Relaxed surfaces of Ba2V2Te2O11 (P21/m)

Miller indices refer to the conventional cell with roughly a = 7.5 Å, b = 7.7 Å, c = 9.6 Å, beta = 93.6°. A slab's termination, or an adsorbate's site, needn't be the most stable one. Unless it was free, the lattice is the bulk crystal's, which may come from another functional.

A (001) slab (8 Ba, 44 O, 8 Te and 8 V atoms), relaxed in r2SCAN:
68
Lattice="7.5253 0 0 0 7.6835 0 0 0 38.5372" pbc="T T F"
O 1.939 5.763 7.953
V 1.959 5.763 9.542
O 3.502 5.763 10.185
O 0.949 4.406 10.257
O 0.949 7.12 10.257
O 0.901 1.921 11.127
Ba 6.063 5.763 11.09
Te 1.557 0.268 11.93
Te 1.557 3.574 11.93
O 7.504 3.995 12.803
O 7.504 7.531 12.803
O 4.669 4.405 13.013
O 4.669 7.12 13.013
O 2.281 5.763 13.361
O 1.925 1.921 13.48
V 3.955 5.763 13.69
Ba 5.97 1.921 13.911
V 2.202 1.921 15.225
Ba 0.301 5.763 15.186
O 4.285 5.763 15.465
O 3.896 1.921 15.623
O 1.46 0.578 15.883
O 1.46 3.264 15.883
O 6.128 0.175 16.171
O 6.128 3.667 16.171
Te 4.521 4.117 16.949
Te 4.521 7.409 16.949
O 1.566 5.763 17.529
O 5.196 5.763 17.813
Ba 0.11 1.921 17.914
O 2.702 1.921 18.648
O 5.111 0.517 18.749
O 5.111 3.325 18.749
V 1.431 5.763 19.164
V 4.175 1.921 19.373
O 0.495 4.359 19.788
O 0.495 7.166 19.788
O 2.904 5.763 19.889
Ba 5.495 5.763 20.623
O 0.41 1.921 20.725
O 4.04 1.921 21.008
Te 1.084 0.275 21.588
Te 1.084 3.567 21.588
O 7.003 4.017 22.367
O 7.003 7.508 22.367
O 4.146 4.42 22.654
O 4.146 7.105 22.654
O 1.71 5.763 22.914
O 1.321 1.921 23.072
V 3.403 5.763 23.312
Ba 5.305 1.921 23.351
Ba 7.161 5.763 24.626
V 1.651 1.921 24.847
O 3.68 5.763 25.057
O 3.324 1.921 25.176
O 0.937 0.563 25.524
O 0.937 3.278 25.524
O 5.627 0.153 25.734
O 5.627 3.689 25.734
Te 4.049 4.11 26.607
Te 4.049 7.415 26.607
Ba 7.068 1.921 27.448
O 4.704 5.763 27.41
O 4.657 0.564 28.28
O 4.657 3.278 28.28
O 2.104 1.921 28.353
V 3.646 1.921 28.996
O 3.666 1.921 30.584

A (012) slab (12 Ba, 66 O, 12 Te and 12 V atoms), relaxed in r2SCAN with the first 50 atoms held:
102
Lattice="7.5253 0 0 0.6399 18.1234 0 0 0 29.7254" pbc="T T F"
O 5.771 13.559 12.138
O 6.153 0.629 12.339
O 1.494 1.186 12.254
V 2.237 2.666 12.422
O 2.215 16.303 12.351
O 5.825 16.115 12.652
O 3.91 2.451 12.765
Te 5.183 17.977 12.775
O 2.336 6.906 12.887
Te 1.702 9.504 12.877
O 1.061 11.366 13
V 4.009 6.692 13.23
O 7.618 8.729 13.313
O 4.67 11.178 13.301
O 4.752 8.171 13.398
O 1.115 13.922 13.514
O 1.494 3.465 13.679
V 2.056 15.436 13.738
O 6.153 3.632 14.217
Ba 0.32 5.938 14.435
O 3.517 15.036 14.377
Te 1.702 12.293 14.621
Ba 0.121 1.239 14.705
O 4.268 5.745 14.744
O 5.771 17.696 14.725
O 1.978 10.127 14.982
Ba 6.125 14.634 15.021
O 1.115 16.3 15
Te 4.543 3.58 15.105
O 2.729 0.836 15.348
Ba 5.925 9.934 15.29
O 7.618 12.24 15.508
V 4.19 0.437 15.988
O 4.752 12.407 16.047
O 5.131 1.95 16.211
O 1.494 7.701 16.327
O 1.575 4.694 16.425
O 6.153 7.144 16.413
V 2.237 9.181 16.496
O 5.185 4.506 16.725
Te 4.543 6.369 16.849
O 3.91 8.966 16.838
Te 1.702 16.019 16.95
O 2.336 13.421 16.96
O 1.061 17.881 17.073
V 4.009 13.207 17.303
O 7.618 15.244 17.386
O 4.67 17.693 17.374
O 4.752 14.686 17.472
O 0.475 2.314 17.588
O 5.246 17.995 7.982
O 1.78 10.236 8.428
Te 1.547 2.783 9.037
O 0.793 4.773 8.984
O 2.214 0.82 9.244
V 3.995 0.505 9.327
O 0.894 7.564 9.344
O 4.626 2.004 9.631
O 7.466 2.168 9.63
V 1.913 9.088 9.558
O 3.462 8.692 9.976
Te 1.467 5.953 10.306
O 7.085 15.148 10.289
Ba 0.802 17.704 10.492
Ba 0.735 12.509 10.641
O 5.059 17.452 10.682
O 2.162 3.462 10.778
O 5.875 11.118 10.814
Ba 5.992 8.417 11.039
O 1.064 9.786 10.99
Te 5.408 15.146 11.028
O 3.355 12.37 11.158
Ba 5.893 3.544 11.303
O 7.521 5.87 11.412
V 4.836 11.977 11.848
O 4.716 5.933 11.921
O 1.529 9.939 17.804
V 1.41 3.896 17.877
O 6.25 10.003 18.313
Ba 7.878 12.329 18.423
O 2.891 3.503 18.567
Te 0.838 0.727 18.698
O 5.181 6.087 18.736
Ba 7.779 7.455 18.686
O 0.37 4.754 18.911
O 4.084 12.411 18.947
O 1.826 16.544 19.044
Ba 5.511 3.364 19.085
Ba 6.084 16.291 19.233
O 6.686 0.724 19.436
Te 4.778 9.919 19.419
O 2.784 7.181 19.749
O 6.305 13.704 20.096
O 1.62 13.869 20.094
V 4.333 6.785 20.168
O 5.351 8.308 20.381
V 2.251 15.368 20.399
O 4.031 15.052 20.482
O 5.452 11.099 20.741
Te 4.699 13.089 20.689
O 4.466 5.636 21.297
O 1.639 16.001 21.743

A (010) slab (8 Ba, 44 O, 8 Te and 8 V atoms), relaxed in r2SCAN with the first 34 atoms held:
68
Lattice="7.5253 0 0 0.6399 9.608 0 0 0 31.7191" pbc="T T F"
O 0.733 1.735 12.168
Te 5.823 7.093 12.294
O 1.754 4.317 12.537
O 5.391 1.366 12.595
V 4.649 0.725 13.939
O 2.976 1.129 13.939
Ba 6.765 3.417 13.939
O 4.157 4.176 13.939
V 2.696 4.93 13.939
O 6.464 6.21 13.939
O 2.855 6.565 13.939
O 5.547 8.548 13.939
Ba 1.6 8.911 13.939
O 5.391 1.366 15.283
O 1.754 4.317 15.34
Te 5.823 7.093 15.584
O 0.733 1.735 15.71
O 7.433 7.873 16.009
Te 2.342 2.515 16.136
O 6.411 5.291 16.379
O 2.774 8.242 16.436
Ba 6.565 0.697 17.78
O 2.618 1.06 17.78
O 5.31 3.043 17.78
O 1.701 3.398 17.78
V 5.47 4.678 17.78
O 4.009 5.432 17.78
Ba 1.401 6.191 17.78
O 5.189 8.479 17.78
V 3.517 8.883 17.78
O 2.774 8.242 19.124
O 6.411 5.291 19.182
Te 2.342 2.515 19.425
O 7.433 7.873 19.552
Te 5.715 7.788 8.124
O 7.292 8.653 8.162
O 6.301 6.068 8.772
O 2.584 7.968 8.825
O 5.517 3.296 9.547
O 5.112 8.598 9.763
O 2.133 0.9 9.931
V 5.468 4.881 9.94
O 1.13 3.452 10.033
V 3.268 8.866 10.016
O 3.931 5.393 10.12
Ba 6.734 1.028 10.204
Ba 1.37 6.065 10.317
Te 2.14 2.614 11.331
O 6.343 5.275 11.455
O 2.788 8.21 11.46
O 7.398 7.886 11.792
O 0.767 1.722 19.928
O 5.378 1.398 20.259
O 1.823 4.333 20.265
Te 6.025 6.994 20.389
Ba 6.795 3.543 21.402
Ba 1.431 8.58 21.515
O 4.234 4.215 21.599
V 4.897 0.742 21.703
O 7.035 6.156 21.686
V 2.697 4.727 21.779
O 6.032 8.708 21.788
O 3.053 1.01 21.956
O 2.648 6.312 22.172
O 5.581 1.64 22.894
O 1.864 3.54 22.947
O 0.874 0.955 23.557
Te 2.45 1.82 23.595

A (100) slab (8 Ba, 44 O, 8 Te and 8 V atoms), relaxed in r2SCAN:
68
Lattice="7.6835 0 0 0 9.6293 0 0 0 29.586" pbc="T T F"
O 4.058 8.013 7.957
O 7.467 8.013 7.957
Ba 5.763 0.347 8.424
Ba 1.921 3.563 8.536
O 1.921 6.231 8.622
O 4.294 5.202 8.672
O 7.231 5.202 8.672
O 5.763 2.882 9.162
O 0.587 1.307 9.372
O 3.255 1.307 9.372
V 5.763 4.506 9.423
Te 0.266 7.003 9.372
Te 3.575 7.003 9.372
O 1.921 8.454 9.927
V 1.921 0.59 10.1
O 5.763 8.24 10.308
O 1.921 4.114 10.98
O 5.763 4.9 11.033
O 1.921 0.973 11.787
V 5.763 8.647 11.965
O 5.763 0.81 12.156
V 1.921 4.68 12.536
Te 4.118 2.232 12.61
Te 7.407 2.232 12.61
O 1.921 6.308 12.589
O 4.423 7.986 12.701
O 7.102 7.986 12.701
O 5.763 3.014 13.374
O 0.514 3.967 13.379
O 3.328 3.967 13.379
Ba 5.763 5.767 13.75
Ba 1.921 8.635 13.781
O 0.174 1.292 14.119
O 3.668 1.292 14.119
O 4.016 7.337 15.467
O 7.51 7.337 15.467
Ba 1.921 2.862 15.836
Ba 5.763 9.623 15.805
O 4.356 4.662 16.207
O 7.169 4.662 16.207
O 1.921 5.615 16.212
O 0.582 0.643 16.885
O 3.26 0.643 16.885
O 5.763 2.321 16.997
Te 0.276 6.397 16.976
Te 3.566 6.397 16.976
V 5.763 3.949 17.05
O 1.921 7.819 17.43
V 1.921 9.612 17.621
O 5.763 7.656 17.799
O 1.921 3.729 18.553
O 5.763 4.515 18.607
O 1.921 0.389 19.278
V 5.763 8.039 19.486
O 5.763 0.176 19.659
Te 4.108 1.626 20.214
Te 7.417 1.626 20.214
V 1.921 4.123 20.163
O 4.429 7.322 20.214
O 7.097 7.322 20.214
O 1.921 5.747 20.424
O 0.452 3.427 20.914
O 3.39 3.427 20.914
O 5.763 2.398 20.964
Ba 5.763 5.066 21.05
Ba 1.921 8.282 21.162
O 0.216 0.616 21.629
O 3.625 0.616 21.629
